Relaxed structures from a DFT study of the I2 stacking fault on (0001) in a random wurtzite Al0.667In0.333N alloy

They can include metastable forms and reference structures, such as a clean host or a free molecule. Learned potentials proposed many of the starting structures, and made any amorphous part.

The alloy (Al48In24N72), relaxed in r2SCAN:
144
Lattice="9.7435 -5.6254 0 0 11.2508 0 0 1.8751 15.7407" pbc="T T T"
In 8.201 -4.646 0.219
In 6.574 3.622 0.189
Al 1.678 0.923 0.307
Al 8.139 0.894 0.34
Al 1.54 6.644 0.341
In 4.832 6.671 0.306
Al 0.05 9.297 0.28
Al 3.263 9.379 0.3
Al 6.508 -1.832 0.361
Al 9.735 -1.803 0.354
Al 4.927 0.81 0.362
In 3.165 3.702 0.381
N 1.729 1.008 2.163
N 0.001 9.158 2.168
N 3.438 9.265 2.19
N 6.528 -1.85 2.289
N 9.705 -1.663 2.259
N 8.112 0.917 2.275
N 6.459 3.503 2.287
N 1.632 6.591 2.278
N 7.96 6.661 2.311
N 4.902 0.865 2.354
N 3.034 3.676 2.527
N 4.867 6.757 2.471
Al 4.917 -1.033 2.901
Al 8.091 -0.901 2.901
Al 3.24 1.805 2.915
Al 6.536 1.776 2.948
Al 9.722 1.786 2.885
In 8.106 4.653 2.948
Al 1.518 4.777 2.95
Al 3.203 7.538 2.934
In 1.695 10.267 2.876
In 0.021 1.96 2.982
In 4.869 4.692 2.961
Al 6.499 7.611 2.982
N 4.883 -1.214 4.823
N 3.066 1.708 4.791
N 9.707 1.735 4.785
N 3.038 7.586 4.839
N 8.076 -0.939 4.865
N 6.693 1.936 4.88
N 1.384 4.806 4.878
N 6.692 7.607 4.878
N 8.03 4.837 5.048
N 1.748 10.382 5.014
N 0.001 1.886 5.113
N 5.029 4.628 5.065
In 4.899 0.852 5.443
In 3.151 3.726 5.432
Al 6.537 -1.89 5.519
Al 9.649 -1.868 5.546
Al 8.185 0.872 5.495
Al 1.538 6.612 5.497
Al 1.564 0.907 5.608
In 9.738 3.71 5.6
Al 6.586 3.763 5.585
Al 8.126 6.625 5.639
In 4.879 6.69 5.573
Al 3.23 9.356 5.558
N 9.594 -2.004 7.446
N 8.351 0.792 7.439
N 1.607 6.789 7.422
N 6.502 -1.899 7.462
N 1.433 0.824 7.514
N 3.267 3.751 7.522
N 6.702 3.839 7.452
N 3.195 9.396 7.499
N 4.905 0.726 7.558
N 8.08 6.578 7.569
N 9.713 3.751 7.718
N 4.854 6.855 7.725
Al 4.863 -1.066 8.064
Al 8.104 -1.03 8.066
In 6.608 1.846 8.145
In 1.54 4.754 8.136
Al 9.681 -3.785 8.152
In 3.207 1.793 8.244
In 4.954 4.77 8.237
Al 8.158 4.75 8.206
Al 0.01 7.544 8.166
Al 3.168 7.599 8.175
Al 6.551 7.554 8.213
Al 1.574 10.284 8.159
N 4.833 -1.023 9.924
N 8.125 -1.17 9.968
N 0.051 1.863 10.125
N 9.678 2.038 10.093
N 8.102 4.744 10.138
N 3.002 7.417 10.098
N 6.675 7.382 10.147
N 1.46 10.275 10.072
N 6.535 2.085 10.273
N 1.795 4.612 10.262
N 3.291 2.066 10.376
N 4.927 4.737 10.398
In 6.492 -0.011 10.747
In 9.737 0 10.746
Al 9.696 5.632 10.73
Al 1.532 8.495 10.75
Al 8.184 -2.889 10.787
In 3.213 -0.018 10.837
Al 1.612 2.826 10.816
Al 8.137 2.948 10.788
Al 3.276 5.63 10.808
In 4.845 8.313 10.807
Al 4.934 2.879 10.904
Al 6.557 5.611 10.864
N 9.592 5.578 12.644
N 1.462 2.891 12.694
N 8.16 2.995 12.706
N 3.417 5.755 12.691
N 1.607 8.697 12.675
N 8.099 -2.819 12.784
N 9.705 -0.121 12.849
N 5.078 2.675 12.789
N 6.515 5.623 12.831
N 6.35 -0.113 12.863
N 3.398 -0.057 12.965
N 4.855 8.44 12.983
Al 8.124 6.552 13.348
Al 6.478 -1.884 13.431
Al 9.723 -1.872 13.44
In 3.31 3.73 13.391
Al 6.548 3.718 13.411
Al 9.715 3.826 13.386
Al 4.932 6.584 13.417
In 1.638 6.673 13.418
In 1.567 0.916 13.468
Al 4.917 0.896 13.523
In 8.047 0.997 13.491
Al 3.229 9.401 13.476
N 8.347 6.474 15.233
N 6.526 -1.664 15.297
N 6.52 3.456 15.322
N 4.862 6.554 15.291
N 9.697 3.738 15.361
N 0.243 3.895 15.361
N 3.021 9.475 15.369
N 4.888 0.889 15.461
N 3.333 3.528 15.526
N 1.465 6.724 15.542
N 1.628 0.932 15.622
N 8.118 0.935 15.625

The alloy (Al48In24N72), relaxed in r2SCAN:
144
Lattice="9.7435 -5.6254 0 0 11.2508 0 1.6239 -0.9376 15.7337" pbc="T T T"
In 8.207 -4.649 0.231
In 6.574 3.612 0.192
Al 3.265 -1.869 0.3
Al 1.679 0.913 0.314
Al 8.129 0.891 0.337
Al 1.537 6.645 0.341
In 4.839 6.678 0.317
Al 0.044 9.295 0.283
Al 6.509 -1.828 0.358
Al 9.739 -1.808 0.355
Al 4.922 0.801 0.365
In 3.167 3.696 0.381
N 3.444 -1.983 2.185
N 1.729 1.001 2.171
N 9.745 3.534 2.167
N 7.964 -4.596 2.327
N 6.53 -1.85 2.286
N 9.703 -1.668 2.261
N 8.109 0.917 2.271
N 6.461 3.501 2.287
N 1.631 6.591 2.278
N 4.903 0.861 2.353
N 3.029 3.671 2.531
N 4.87 6.75 2.492
Al 4.921 -1.035 2.901
Al 8.091 -0.901 2.901
Al 3.241 1.802 2.919
Al 6.538 1.776 2.947
Al 9.722 1.789 2.88
Al 3.2 7.543 2.93
In 1.698 10.257 2.882
In 9.769 -3.665 2.993
Al 6.506 -3.636 2.987
In 8.106 4.641 2.961
In 4.866 4.673 2.971
Al 1.514 4.776 2.951
N 4.891 -1.212 4.817
N 3.075 1.703 4.795
N 9.71 1.748 4.775
N 3.031 7.604 4.832
N 6.698 -3.633 4.887
N 8.075 -0.93 4.866
N 6.698 1.942 4.871
N 1.371 4.809 4.882
N 1.762 -0.879 5.016
N 9.747 -3.74 5.131
N 5.02 4.593 5.086
N 8.033 4.813 5.064
In 4.919 0.851 5.433
Al 6.538 -1.869 5.532
Al 8.189 0.891 5.483
In 3.122 3.718 5.452
Al 1.536 6.622 5.488
In 4.866 6.677 5.504
Al 8.122 -4.646 5.627
Al 9.632 -1.861 5.566
Al 1.575 0.892 5.599
Al 6.589 3.744 5.617
In 9.76 3.706 5.629
Al 3.255 9.368 5.576
N 8.361 0.841 7.404
N 1.614 6.813 7.402
N 9.547 -1.998 7.483
N 3.255 -1.823 7.539
N 6.509 -1.85 7.489
N 4.953 0.742 7.533
N 1.448 0.795 7.489
N 6.699 3.822 7.507
N 8.059 6.541 7.542
N 3.175 3.737 7.555
N 4.826 6.833 7.63
N 9.766 3.749 7.757
Al 9.668 -3.836 8.079
Al 6.508 -3.692 8.088
Al 8.102 -0.932 8.094
Al 3.186 7.61 8.141
Al 4.904 -0.998 8.16
In 3.229 1.75 8.197
In 6.627 1.829 8.224
Al 9.766 1.909 8.185
Al 8.196 4.719 8.226
In 1.476 4.803 8.16
In 4.893 4.768 8.184
Al 1.629 10.287 8.209
N 6.482 7.482 9.941
N 9.77 -3.973 9.981
N 8.13 -0.712 10.021
N 4.911 -0.771 10.096
N 9.701 1.909 10.121
N 3.035 7.461 10.054
N 1.685 -0.956 10.157
N 8.279 4.582 10.164
N 3.458 1.776 10.313
N 4.649 4.616 10.332
N 1.534 4.883 10.306
N 6.548 1.918 10.378
In 8.155 -2.76 10.713
Al 1.544 8.435 10.734
Al 3.273 -0.025 10.787
Al 6.534 0.038 10.786
Al 9.69 0.133 10.791
In 1.656 2.798 10.762
Al 9.813 5.556 10.793
Al 3.15 5.713 10.828
In 4.81 8.45 10.768
Al 4.923 2.809 10.873
Al 8.164 2.803 10.858
In 6.504 5.579 10.863
N 1.445 8.378 12.643
N 6.688 -0.164 12.693
N 3.114 0.04 12.669
N 9.731 0.175 12.705
N 5.055 2.915 12.748
N 3.218 5.909 12.734
N 7.99 -2.919 12.833
N 8.125 2.811 12.826
N 9.731 5.617 12.787
N 5.016 -2.866 12.91
N 1.608 2.676 12.866
N 6.489 5.642 13.026
Al 9.735 3.738 13.349
Al 8.118 -4.685 13.435
Al 1.628 0.92 13.431
In 4.943 0.886 13.39
Al 8.133 0.898 13.39
Al 6.559 3.778 13.438
In 3.274 3.865 13.423
Al 1.558 6.632 13.391
Al 6.54 -1.926 13.482
In 9.688 -1.827 13.488
Al 4.853 6.604 13.483
In 3.18 9.322 13.459
N 9.966 3.66 15.231
N 8.162 -4.471 15.3
N 8.124 0.636 15.303
N 6.491 3.747 15.31
N 6.511 -1.926 15.432
N 11.305 0.922 15.361
N 1.875 1.069 15.357
N 4.649 6.669 15.373
N 4.957 0.704 15.524
N 3.092 3.909 15.546
N 9.745 -1.88 15.62
N 3.25 9.362 15.612

The alloy (Al48In24N72), relaxed in r2SCAN:
144
Lattice="9.7435 -5.6254 0 0 11.2508 0 -1.6239 -0.9376 15.7367" pbc="T T T"
In 8.215 -4.639 0.219
In 6.562 3.607 0.185
Al 3.26 -1.867 0.3
Al 1.683 0.921 0.309
Al 8.133 0.881 0.337
Al 1.533 6.646 0.343
In 4.823 6.674 0.317
Al 0.045 9.297 0.282
Al 6.507 -1.834 0.358
Al 4.923 0.796 0.363
In 3.151 3.691 0.378
Al -0.003 3.821 0.355
N 3.442 -1.983 2.187
N 1.732 1.008 2.166
N 0.007 9.159 2.167
N 7.969 -4.591 2.316
N 6.529 -1.848 2.284
N 4.899 0.862 2.349
N 8.111 0.913 2.271
N 6.462 3.501 2.284
N -0.039 3.962 2.259
N 1.632 6.589 2.281
N 3.026 3.673 2.52
N 4.869 6.749 2.494
In 1.697 -0.987 2.878
Al 4.921 -1.032 2.901
Al 8.089 -0.902 2.901
Al 3.241 1.812 2.918
Al 6.535 1.774 2.941
In 8.109 4.647 2.95
Al -0.021 7.416 2.881
Al 3.2 7.542 2.934
Al 6.51 -3.636 2.981
In 0.025 1.964 2.989
In 4.862 4.667 2.965
Al 1.519 4.772 2.956
N 4.895 -1.207 4.819
N 3.075 1.728 4.792
N -0.037 7.376 4.779
N 3.033 7.599 4.839
N 6.709 -3.633 4.882
N 8.069 -0.933 4.862
N 6.69 1.937 4.864
N 1.381 4.802 4.887
N 1.76 -0.868 5.012
N 0.007 1.895 5.121
N 5.024 4.585 5.076
N 8.042 4.824 5.056
In 4.903 0.859 5.44
Al 6.536 -1.879 5.538
Al 8.178 0.887 5.474
In 3.135 3.727 5.503
Al 1.53 6.614 5.486
In 4.885 6.667 5.49
Al 8.137 -4.635 5.634
Al 3.254 -1.878 5.561
Al 1.582 0.912 5.587
Al 6.599 3.744 5.597
Al -0.116 3.77 5.558
In 0.018 9.34 5.638
N 8.328 0.829 7.389
N 1.596 6.792 7.401
N 6.493 -1.876 7.512
N 3.248 -1.823 7.511
N 1.463 0.834 7.465
N 4.9 0.756 7.544
N -0.217 3.643 7.465
N 6.732 3.817 7.472
N 8.099 -4.691 7.561
N 3.214 3.774 7.619
N 4.86 6.813 7.61
N 0.033 9.385 7.782
Al 6.524 -3.732 8.133
Al 4.886 -0.997 8.145
Al 8.073 -0.936 8.1
Al -0.032 1.834 8.088
Al 3.204 7.593 8.061
Al 1.644 -0.92 8.177
In 6.595 1.833 8.194
Al 8.189 4.736 8.231
In 1.454 4.781 8.179
In 4.972 4.766 8.229
Al -0.009 7.521 8.156
In 3.202 1.782 8.282
N 3.16 7.452 9.917
N 6.522 -3.981 10.02
N 8.039 -0.748 10.042
N 0.201 1.804 10.012
N 4.9 -0.769 10.065
N 1.694 -0.728 10.106
N -0.215 7.449 10.064
N 8.165 4.684 10.177
N 6.463 1.912 10.33
N 1.354 4.611 10.321
N 3.29 1.898 10.425
N 5.045 4.564 10.389
In 4.866 -2.824 10.719
In 8.182 -2.807 10.669
Al 0.033 0.035 10.709
Al 3.319 0.02 10.818
Al 6.477 0.08 10.779
Al 1.64 2.79 10.816
Al 8.058 2.828 10.789
Al -0.138 5.701 10.795
In 1.537 8.487 10.767
In 3.203 5.562 10.879
Al 6.58 5.566 10.872
Al 4.9 2.775 10.963
N -0.112 0.094 12.605
N 3.463 -0.18 12.716
N 6.52 0.133 12.7
N 7.964 2.771 12.693
N 1.788 2.914 12.702
N -0.049 5.901 12.708
N 4.733 -2.945 12.842
N 8.126 -2.94 12.783
N 6.502 5.624 12.845
N 4.873 2.782 12.906
N 1.762 8.393 12.908
N 3.219 5.634 13.041
Al 8.144 -4.682 13.411
In 1.722 0.893 13.379
Al 4.915 0.866 13.41
Al 8.062 1.007 13.402
Al 6.491 3.736 13.386
Al 3.29 3.765 13.446
In 0.025 3.869 13.414
Al 3.295 -1.939 13.492
In 6.45 -1.865 13.474
Al 4.859 6.549 13.454
Al 1.586 6.608 13.477
In -0.053 9.378 13.454
N 4.902 -4.48 15.315
N 4.885 0.622 15.317
N -1.36 1.084 15.338
N 3.223 3.741 15.315
N 6.712 3.661 15.262
N 3.26 -1.933 15.437
N 8.056 0.922 15.368
N 1.388 6.673 15.37
N 1.714 0.704 15.513
N -0.163 3.914 15.536
N 6.498 -1.893 15.61
N 0.002 9.375 15.609

The alloy (Al48In24N72), relaxed in r2SCAN:
144
Lattice="9.7435 -5.6254 0 0 11.2508 0 1.6239 0.9376 15.7384" pbc="T T T"
In 8.2 -4.648 0.206
In 6.567 3.609 0.177
Al 1.685 0.929 0.315
Al 8.128 0.876 0.342
Al 1.538 6.645 0.344
In 4.825 6.671 0.345
Al 0.046 9.296 0.275
Al 3.266 9.392 0.324
Al 6.5 -1.84 0.352
Al 9.736 -1.809 0.369
Al 4.928 0.807 0.357
In 3.178 3.72 0.355
N 1.724 1.01 2.169
N 9.746 3.538 2.161
N 3.443 9.274 2.205
N 6.526 -1.849 2.284
N 9.701 -1.663 2.267
N 4.903 0.864 2.346
N 8.107 0.911 2.273
N 6.456 3.504 2.274
N 1.637 6.592 2.282
N 7.959 6.66 2.306
N 3.034 3.681 2.508
N 4.868 6.751 2.505
Al 4.921 -1.028 2.909
Al 8.088 -0.901 2.907
Al 3.239 1.811 2.903
Al 6.535 1.777 2.937
Al 9.722 1.79 2.873
In 8.105 4.648 2.942
Al 3.202 7.544 2.945
In 1.69 10.268 2.883
In 9.76 -3.663 2.987
In 4.866 4.675 2.975
Al 1.519 4.776 2.95
Al 6.504 7.616 2.987
N 4.888 -1.204 4.829
N 3.062 1.71 4.777
N 9.711 1.748 4.77
N 8.075 -0.931 4.871
N 6.693 1.941 4.858
N 1.379 4.807 4.882
N 3.041 7.599 4.851
N 6.697 7.621 4.886
N 8.033 4.824 5.045
N 1.746 10.377 5.02
N 9.741 -3.731 5.121
N 5.022 4.603 5.085
In 4.902 0.868 5.431
Al 6.538 -1.87 5.536
Al 8.186 0.893 5.476
In 3.131 3.715 5.453
Al 1.534 6.618 5.489
In 4.883 6.68 5.54
Al 9.639 -1.857 5.568
Al 1.564 0.905 5.595
Al 6.594 3.744 5.589
In 9.743 3.705 5.631
Al 8.125 6.613 5.625
Al 3.24 9.374 5.574
N 8.357 0.842 7.394
N 1.614 6.802 7.402
N 9.568 -1.987 7.489
N 6.508 -1.852 7.496
N 1.42 0.815 7.483
N 4.906 0.761 7.532
N 6.718 3.805 7.46
N 8.07 6.55 7.54
N 3.217 9.431 7.532
N 3.218 3.721 7.55
N 4.87 6.827 7.69
N 9.727 3.74 7.766
Al 9.66 -3.816 8.113
Al 4.875 -0.997 8.117
Al 8.112 -0.927 8.086
Al 3.194 7.605 8.12
Al 6.559 7.569 8.149
In 6.61 1.822 8.192
Al 9.764 1.897 8.191
In 4.944 4.723 8.182
Al 8.159 4.73 8.222
In 1.531 4.789 8.162
Al 1.565 10.31 8.195
In 3.182 1.75 8.252
N 9.745 -3.912 10.035
N 4.85 -0.767 9.999
N 8.156 -0.701 9.984
N 3.071 7.441 9.992
N 6.701 7.454 10.031
N 9.706 1.897 10.135
N 1.438 10.416 10.113
N 8.095 4.68 10.158
N 6.507 1.909 10.33
N 4.908 4.459 10.333
N 1.789 4.793 10.295
N 3.216 1.832 10.39
Al 9.693 3.757 10.748
In 4.881 6.562 10.744
In 9.754 -1.908 10.77
In 6.521 -1.811 10.805
Al 1.563 0.936 10.8
Al 4.899 0.956 10.801
Al 8.114 1.008 10.791
Al 3.255 3.7 10.846
Al 6.568 3.742 10.85
Al 8.173 6.512 10.756
Al 1.564 6.623 10.763
In 3.181 9.408 10.781
N 1.563 6.768 12.64
N 5.027 0.771 12.676
N 1.469 1.006 12.712
N 7.975 0.99 12.701
N 3.127 3.667 12.722
N 9.743 3.752 12.729
N 8.158 6.583 12.735
N 6.714 3.872 12.757
N 9.724 -2.053 12.907
N 5.07 6.683 12.891
N 3.232 9.186 12.908
N 6.505 -1.882 12.963
Al 9.735 5.609 13.321
Al 8.099 -2.843 13.43
Al 1.621 2.792 13.426
In 4.973 2.788 13.387
Al 8.162 2.78 13.371
In 3.237 5.697 13.404
Al 6.597 5.68 13.368
Al 1.564 8.462 13.437
In 3.214 -0.005 13.46
Al 6.53 -0.033 13.465
In 9.704 0 13.466
Al 4.877 8.461 13.506
N 9.959 5.526 15.213
N 8.127 -2.616 15.299
N 8.141 2.51 15.295
N 6.508 5.642 15.254
N 6.506 -0.045 15.424
N 11.297 2.784 15.395
N 1.872 2.953 15.354
N 4.66 8.559 15.397
N 4.966 2.597 15.528
N 3.077 5.782 15.538
N 3.259 0.003 15.623
N 9.742 -0.023 15.609

The alloy (Al48In24N72), relaxed in r2SCAN:
144
Lattice="9.7435 -5.6254 0 0 11.2508 0 -1.6239 0.9376 15.7391" pbc="T T T"
In 8.183 -4.64 0.235
In 6.544 3.637 0.169
Al 3.259 -1.863 0.294
Al 1.672 0.912 0.308
Al 8.135 0.892 0.336
Al 1.542 6.642 0.33
In 4.804 6.693 0.325
Al 0.053 9.291 0.277
Al 6.498 -1.813 0.367
Al 4.925 0.809 0.37
In 3.154 3.7 0.378
Al -0.013 3.818 0.365
N 3.44 -1.983 2.182
N 1.718 0.997 2.166
N 0.009 9.159 2.162
N 7.955 -4.589 2.33
N 6.525 -1.838 2.294
N 8.112 0.917 2.27
N 6.452 3.508 2.267
N -0.044 3.963 2.265
N 1.641 6.591 2.27
N 4.9 0.863 2.353
N 3.027 3.674 2.526
N 4.863 6.757 2.49
Al 4.915 -1.028 2.907
Al 8.089 -0.896 2.911
Al 3.233 1.802 2.906
Al 6.534 1.779 2.931
In 8.106 4.643 2.939
Al -0.016 7.415 2.874
Al 3.199 7.545 2.939
In 1.693 10.259 2.89
Al 6.5 -3.629 2.989
In 0.019 1.963 2.991
In 4.864 4.681 2.964
Al 1.515 4.777 2.951
N 4.883 -1.204 4.826
N 3.059 1.704 4.78
N -0.029 7.372 4.771
N 3.037 7.603 4.842
N 6.695 -3.627 4.89
N 8.076 -0.931 4.877
N 6.693 1.939 4.852
N 1.375 4.81 4.881
N 1.744 -0.877 5.026
N 8.034 4.822 5.041
N -0.003 1.895 5.126
N 5.026 4.604 5.073
In 4.902 0.867 5.431
In 3.132 3.717 5.434
Al 6.532 -1.867 5.537
Al 8.186 0.895 5.476
Al 1.538 6.618 5.49
In 4.876 6.68 5.527
Al 8.124 -4.64 5.625
Al 1.562 0.903 5.599
Al 6.595 3.741 5.584
Al -0.102 3.767 5.575
In -0.006 9.328 5.633
Al 3.241 9.373 5.577
N 8.357 0.846 7.392
N 1.631 6.8 7.404
N 3.223 -1.818 7.534
N 6.5 -1.845 7.501
N 1.421 0.812 7.486
N 4.897 0.768 7.533
N -0.168 3.635 7.504
N 3.225 3.738 7.527
N 6.719 3.794 7.453
N 8.069 6.541 7.545
N 4.865 6.831 7.668
N -0.019 9.356 7.768
Al 6.546 -3.688 8.132
Al 4.868 -0.98 8.135
Al 8.111 -0.922 8.074
Al -0.082 1.795 8.123
Al 3.207 7.613 8.131
In 3.177 1.778 8.24
In 6.602 1.819 8.203
In 4.954 4.735 8.163
Al 8.152 4.714 8.231
In 1.548 4.791 8.174
Al 0.038 7.509 8.185
Al 1.568 10.299 8.185
N 6.677 -3.814 10.004
N 4.842 -0.727 10.033
N 8.15 -0.692 9.963
N 3.107 7.469 10.011
N 0.005 1.683 10.059
N 0.015 7.484 10.122
N 1.439 10.384 10.087
N 8.083 4.646 10.183
N 6.49 1.888 10.347
N 4.937 4.482 10.29
N 1.817 4.789 10.319
N 3.189 1.896 10.369
In 0.008 3.719 10.715
Al 8.14 6.5 10.736
Al -0.046 9.337 10.717
In 3.184 -1.813 10.822
In 6.528 -1.825 10.756
Al 1.597 0.889 10.775
Al 4.833 1.009 10.833
Al 8.139 1.024 10.76
Al 1.635 6.613 10.794
In 4.886 6.555 10.796
Al 3.316 3.749 10.875
Al 6.536 3.711 10.884
N 8.1 1.098 12.642
N 1.751 0.762 12.66
N 4.709 1.002 12.737
N 7.983 6.626 12.67
N 1.826 6.687 12.706
N -0.012 9.172 12.66
N -0.122 3.651 12.832
N 6.521 3.755 12.817
N 3.448 3.876 12.785
N 6.482 -2.037 12.895
N 3.256 -1.879 12.973
N 4.914 6.602 12.98
Al 8.101 -2.851 13.443
In 1.734 2.755 13.415
Al 4.911 2.792 13.402
Al 8.106 2.82 13.401
Al 6.516 5.617 13.38
In 0.042 5.698 13.408
Al 3.311 5.688 13.389
Al 1.611 8.456 13.409
In -0.045 11.18 13.409
Al 4.856 -2.804 13.482
Al 3.265 -0.029 13.469
In 6.46 0.019 13.468
N 4.879 -2.583 15.338
N 4.888 2.526 15.319
N 6.72 5.537 15.261
N 3.201 5.651 15.269
N 1.389 8.558 15.319
N 3.252 -0.037 15.425
N 8.074 2.787 15.37
N -1.394 2.943 15.37
N 1.71 2.584 15.55
N -0.169 5.779 15.535
N 6.495 -0.007 15.611
N 0.007 11.24 15.583

The alloy (Al48In24N72), relaxed in r2SCAN:
144
Lattice="9.7435 -5.6254 0 0 11.2508 0 0 -1.8751 15.7415" pbc="T T T"
In 8.206 -4.63 0.196
In 6.567 3.648 0.184
Al 3.252 -1.857 0.322
Al 1.673 0.938 0.295
Al 8.135 0.888 0.342
Al 1.546 6.647 0.337
In 4.836 6.715 0.294
Al 0.049 9.306 0.294
Al 6.504 -1.826 0.373
Al 9.741 -1.805 0.361
Al 4.924 0.819 0.376
In 3.193 3.737 0.384
N 3.431 -1.977 2.204
N 1.712 1.016 2.155
N 0.002 9.17 2.176
N 7.956 -4.582 2.296
N 6.525 -1.846 2.297
N 9.705 -1.664 2.264
N 8.112 0.914 2.275
N 6.456 3.515 2.278
N 1.641 6.593 2.276
N 4.899 0.867 2.356
N 3.038 3.686 2.53
N 4.869 6.766 2.466
In 1.689 -0.973 2.892
Al 4.915 -1.027 2.91
Al 8.091 -0.899 2.908
Al 3.233 1.811 2.9
Al 6.536 1.781 2.933
Al 9.725 1.793 2.874
In 8.105 4.658 2.945
Al 3.202 7.546 2.939
Al 6.502 -3.631 2.984
In 0.013 1.965 2.993
In 4.87 4.697 2.967
Al 1.519 4.779 2.952
N 4.886 -1.203 4.832
N 3.058 1.701 4.772
N 9.716 1.743 4.77
N 3.043 7.597 4.846
N 6.695 -3.632 4.884
N 8.076 -0.933 4.874
N 6.696 1.938 4.85
N 1.378 4.806 4.883
N 1.747 -0.876 5.032
N 8.036 4.825 5.047
N 9.74 -3.733 5.126
N 5.027 4.609 5.074
In 4.903 0.872 5.43
In 3.138 3.71 5.432
Al 6.534 -1.871 5.537
Al 8.188 0.894 5.476
Al 1.538 6.615 5.49
In 4.881 6.681 5.544
Al 8.122 -4.639 5.629
Al 3.244 -1.881 5.579
Al 9.64 -1.859 5.57
Al 1.566 0.905 5.603
Al 6.594 3.738 5.578
In 9.741 3.697 5.631
N 8.365 0.842 7.392
N 6.718 3.784 7.442
N 1.623 6.793 7.404
N 8.064 -4.706 7.545
N 9.569 -1.991 7.491
N 6.501 -1.854 7.503
N 3.225 -1.828 7.543
N 1.427 0.819 7.493
N 4.911 0.776 7.531
N 3.235 3.709 7.525
N 4.864 6.823 7.688
N 9.728 3.724 7.767
Al 9.657 -3.82 8.115
Al 4.875 -0.975 8.123
Al 8.111 -0.924 8.074
In 1.553 4.772 8.146
Al 3.194 7.592 8.139
Al 6.545 -3.691 8.157
Al 1.567 -0.95 8.178
In 6.626 1.816 8.214
In 4.955 4.72 8.164
Al 8.149 4.711 8.205
Al 0.037 7.504 8.204
In 3.192 1.759 8.274
N 9.729 -3.917 10.045
N 6.669 -3.817 10.045
N 4.845 -0.701 10.007
N 8.141 -0.692 9.96
N 3.062 7.416 10.02
N 1.443 -0.855 10.082
N 8.075 4.648 10.128
N 0.005 7.492 10.167
N 4.94 4.455 10.29
N 1.825 4.742 10.269
N 3.217 1.855 10.424
N 6.554 1.896 10.358
Al 8.151 -4.785 10.724
In 9.742 -1.885 10.724
In 3.201 -1.842 10.741
Al 9.682 3.757 10.704
In 6.501 -1.807 10.754
Al 1.56 0.907 10.766
Al 4.919 1.018 10.846
Al 8.16 0.986 10.831
Al 1.587 6.535 10.809
In 4.857 6.532 10.799
Al 3.314 3.726 10.873
Al 6.559 3.724 10.871
N 1.474 0.847 12.646
N 9.599 3.81 12.648
N 8.095 -4.859 12.658
N 1.592 6.38 12.724
N 3.379 -2.022 12.849
N 9.654 -1.715 12.831
N 8.135 0.931 12.781
N 5.069 1.056 12.76
N 6.551 3.775 12.815
N 3.434 3.85 12.775
N 6.308 -1.805 12.88
N 4.867 6.56 12.966
Al 9.71 -5.648 13.338
Al 8.13 2.803 13.338
In 3.318 0.013 13.419
Al 6.529 -0.01 13.428
In 1.644 2.855 13.418
Al 4.962 2.88 13.365
Al 3.227 5.64 13.429
Al 6.494 5.62 13.381
Al 4.881 -2.864 13.543
In 8.042 -2.884 13.494
Al 9.704 0.026 13.454
In 1.547 8.389 13.456
N 8.351 2.729 15.226
N 4.873 2.855 15.25
N 6.538 -5.386 15.255
N 6.515 -0.27 15.343
N 0.238 0.155 15.291
N 3.02 5.755 15.34
N 9.693 -0.007 15.409
N 4.878 -2.86 15.48
N 1.471 2.966 15.548
N 8.119 -2.833 15.632
N 3.336 -0.192 15.555
N 1.624 8.443 15.621
